Relaxed crystal structures

Hf3Ta2Ge3 (P63/mcm), relaxed in r2SCAN:
{"group": "P6_3/mcm", "cell": {"a": 7.854, "c": 5.392}, "sites": [["Hf", "6g", 0.2556, 0, 0.25], ["Ta", "4d", "1/3", "2/3", 0], ["Ge", "6g", 0.6095, 0, 0.25]]}
